Relaxed structures from a DFT study of the reaction OH* → H* + O* on Si-terminated tetragonal MoSi2(112) precovered with 14.5 O per nm²

They can include metastable forms and reference structures, such as a clean host or a free molecule. Learned potentials proposed many of the starting structures, and made any amorphous part.

A slab (Mo24O18Si60), relaxed in rev-vdW-DF2 with the first 48 atoms held:
102
Lattice="12.8556 0 0 -3.222 9.6417 0 0 0 22.5" pbc="T T F"
Si 3.178 3.18 6
Si 9.606 3.18 6
Si -0.039 6.394 6
Si 6.389 6.394 6
Si 3.172 9.608 6
Si 9.6 9.608 6
Si 5.609 2.397 6.673
Si 12.036 2.397 6.673
Si 2.392 5.611 6.673
Si 8.82 5.611 6.673
Si -0.825 8.825 6.673
Si 5.603 8.825 6.673
Mo 1.581 1.583 7.321
Mo 8.009 1.583 7.321
Mo 4.793 4.797 7.321
Mo 11.22 4.797 7.321
Mo 1.576 8.011 7.321
Mo 8.004 8.011 7.321
Si 3.982 0.769 7.968
Si 10.41 0.769 7.968
Si 0.765 3.983 7.968
Si 7.193 3.983 7.968
Si 3.977 7.197 7.968
Si 10.404 7.197 7.968
Si 3.196 3.199 8.641
Si 9.624 3.199 8.641
Si -0.02 6.413 8.641
Si 6.407 6.413 8.641
Si 3.191 9.627 8.641
Si 9.619 9.627 8.641
Mo 5.597 2.385 9.289
Mo 12.024 2.385 9.289
Mo 2.38 5.599 9.289
Mo 8.808 5.599 9.289
Mo -0.836 8.813 9.289
Mo 5.591 8.813 9.289
Si 1.57 1.571 9.937
Si 7.997 1.571 9.937
Si 4.781 4.785 9.937
Si 11.209 4.785 9.937
Si 1.564 7.999 9.937
Si 7.992 7.999 9.937
Si 4 0.787 10.609
Si 10.428 0.787 10.609
Si 0.784 4.001 10.609
Si 7.212 4.001 10.609
Si 3.995 7.215 10.609
Si 10.423 7.215 10.609
Mo 3.192 3.208 11.171
Mo -0.027 6.427 11.169
Mo 6.375 6.419 11.213
Mo -3.213 9.629 11.203
Mo 3.179 9.606 11.263
Mo 9.628 3.174 11.357
Si -0.819 8.797 11.944
Si 12.061 2.35 11.962
Si 2.38 5.55 11.964
Si 8.733 5.619 11.985
Si 5.544 2.364 12.056
Si 5.628 8.739 12.085
Si 8.148 1.427 12.493
Si 1.66 1.772 12.467
Si -1.564 4.903 12.539
Si 4.83 4.886 12.537
Si 1.629 7.95 12.537
Si 8.091 8.04 12.462
Mo 0.752 4.035 13.106
Mo 10.375 7.207 13.117
Mo 10.62 0.669 13.198
Mo 7.128 3.999 13.188
Mo 3.92 7.181 13.245
Mo 3.948 0.863 13.262
Si 9.584 3.046 13.948
O 8.056 2.134 14.08
O 1.001 8.41 14.089
Si -2.301 9.27 14.264
O 12.578 0.733 14.639
Si 2.139 5.731 14.577
Si 5.398 8.717 14.64
O 8.804 4.305 14.726
O 0.405 5.625 14.71
Si -0.251 2.443 14.76
O 3.796 2.718 14.846
O 10.873 2.538 14.909
O 2.354 0.221 15.048
Si 9.187 5.953 15.018
O 5.473 7.084 15.013
O 6.671 9.578 15.027
Si 2.21 3.349 15.107
Si 5.453 3.334 15.088
Si 6.541 5.731 15.058
Si -1.087 6.452 15.098
O 3.866 9.174 15.078
Si 5.759 0.593 15.208
Si 0.312 8.79 15.568
O 6.093 2.041 15.915
O 2.627 4.782 15.87
O 0.95 2.61 15.968
O 5.647 4.689 16.048
O 10.574 5.699 16.003
O -0.374 7.502 16.223
O 1.546 9.467 16.355
